Relaxed surfaces of HgBa2Te2 (P4/nmm)

Miller indices refer to the conventional cell with roughly a = 4.9 Å, c = 16.2 Å. A slab's termination, or an adsorbate's site, needn't be the most stable one. Unless it was free, the lattice is the bulk crystal's, which may come from another functional.

A (001) slab (4 Ba, 2 Hg and 4 Te atoms), relaxed in r2SCAN+rVV10 with the first 2 atoms held:
10
Lattice="4.9216 0 0 0 4.9216 0 0 0 29.1779" pbc="T T F"
Te 3.691 3.691 14.225
Ba 1.23 1.23 14.266
Hg 3.691 1.23 7.914
Hg 1.23 3.691 7.914
Ba 3.691 3.691 10.74
Te 1.23 1.23 10.798
Te 1.23 1.23 17.77
Ba 3.691 3.691 17.771
Ba 1.23 1.23 21.211
Te 3.691 3.691 21.281

A (001) slab (8 Ba, 4 Hg and 8 Te atoms), relaxed in r2SCAN+rVV10:
20
Lattice="4.9216 0 0 0 9.8432 0 0 0 32.0158" pbc="T T F"
Hg 3.691 3.722 7.912
Hg 1.23 5.757 7.915
Te 1.23 8.613 10.725
Ba 3.691 1.215 10.772
Te 1.23 3.667 10.81
Ba 3.691 6.163 10.771
Te 3.691 1.23 14.235
Te 3.691 6.152 14.249
Ba 1.23 8.61 14.23
Ba 1.23 3.694 14.27
Ba 3.691 1.228 17.745
Te 1.23 3.691 17.781
Ba 3.691 6.154 17.786
Te 1.23 8.612 17.767
Te 3.691 1.254 21.206
Ba 1.23 3.707 21.244
Ba 1.23 8.601 21.245
Te 3.691 6.151 21.29
Hg 1.23 1.2 24.104
Hg 3.691 9.008 24.101
